Relaxed surfaces of MnFe5Ge3 (P-31m)

Miller indices refer to the conventional cell with roughly a = 7.1 Å, c = 5.0 Å. A slab's termination, or an adsorbate's site, needn't be the most stable one. Unless it was free, the lattice is the bulk crystal's, which may come from another functional.

A (0001) slab with O added as an adsorbate (Fe40Ge24Mn8O, net moment 82.7 μB), relaxed in RPBE with the first 39 atoms held:
73
Lattice="7.1772 0 0 0 12.4313 0 0 0 24.5072" pbc="T T F"
Mn 0.009 0.009 6.072
Fe 3.581 2.114 6.312
Fe 0.012 8.247 6.319
Ge 6.09 2.184 6.795
Ge 5.855 10.394 6.784
Ge 2.44 12.303 6.793
Ge 2.336 4.283 6.896
Ge 5.885 6.096 6.896
Ge 2.529 8.258 6.891
Fe 4.776 0.132 7.497
Fe 1.333 2.053 7.497
Fe 1.112 6.33 7.545
Fe 4.914 8.271 7.54
Fe 1.114 10.249 7.489
Fe 4.709 4.046 7.554
Fe 0.003 4.134 8.195
Fe 3.593 10.369 8.164
Mn 3.58 6.217 8.329
Mn 0.011 -0.001 8.488
Fe 3.593 2.067 8.701
Fe 0.001 8.291 8.71
Fe 6.058 2.146 9.406
Fe 2.29 4.163 9.436
Fe 5.997 6.117 9.439
Fe 2.459 8.372 9.432
Fe 5.882 10.383 9.395
Fe 2.446 12.332 9.397
Ge 4.833 0.09 9.94
Ge 1.262 1.995 9.942
Ge 1.106 10.351 9.937
Ge 4.691 4.11 9.962
Ge 1.208 6.307 9.959
Ge 4.853 8.227 9.955
Fe 7.174 4.152 10.719
Fe 3.594 10.352 10.706
Mn 3.571 6.222 10.927
Mn 0.018 12.425 11.08
Fe 3.591 2.064 11.288
Fe 7.172 8.294 11.301
Ge 2.327 4.21 12.038
Ge 5.95 6.129 12.048
Ge 2.478 8.308 12.042
Ge 6.072 2.099 12.062
Ge 5.917 10.422 12.066
Ge 2.375 12.342 12.055
Fe 4.764 0.097 12.575
Fe 1.294 2.053 12.583
Fe 4.715 4.074 12.586
Fe 1.153 6.314 12.603
Fe 4.887 8.265 12.595
Fe 1.129 10.277 12.591
Fe 0.004 4.147 13.301
Fe 3.584 10.357 13.299
Mn 3.592 6.218 13.458
Mn 7.173 -0.001 13.698
Fe 3.586 2.093 13.814
Fe 0.001 8.269 13.845
Fe 6.048 2.2 14.483
Fe 2.267 4.191 14.489
Fe 5.998 6.084 14.506
Fe 2.489 8.371 14.495
Fe 5.838 10.352 14.49
Fe 2.478 12.316 14.474
Ge 4.879 0.121 15.122
Ge 1.259 1.944 15.116
Ge 1.064 10.378 15.122
Ge 4.649 4.121 15.185
Ge 1.228 6.331 15.185
Ge 4.86 8.189 15.191
Fe 0.006 4.122 15.695
Fe 3.585 10.383 15.694
Mn 3.577 6.216 16.013
O 3.567 6.217 17.592
